Relaxed crystal structures

SrTi3N4 (R-3m), relaxed in r2SCAN:
{"group": "R-3m", "cell": {"a": 3.076, "c": 32.058}, "sites": [["Sr", "3a", 0, 0, 0], ["Ti", "3b", 0, 0, 0.5], ["Ti", "6c", 0, 0, 0.2431], ["N", "6c", 0, 0, 0.1293], ["N", "6c", 0, 0, 0.3903]]}

CaTi3N4 (R-3m), relaxed in PBEsol:
{"group": "R-3m", "cell": {"a": 3.03, "c": 30.801}, "sites": [["Ca", "3a", 0, 0, 0], ["Ti", "3b", 0, 0, 0.5], ["Ti", "6c", 0, 0, 0.2454], ["N", "6c", 0, 0, 0.1278], ["N", "6c", 0, 0, 0.3855]]}

CaTi3N4 (P63/mmc), relaxed in r2SCAN:
{"group": "P6_3/mmc", "cell": {"a": 3.035, "c": 20.853}, "sites": [["Ca", "2a", 0, 0, 0], ["N", "4f", "1/3", "2/3", 0.0778], ["Ti", "4f", "2/3", "1/3", 0.1317], ["N", "4e", 0, 0, 0.1885], ["Ti", "2c", "1/3", "2/3", 0.25]]}
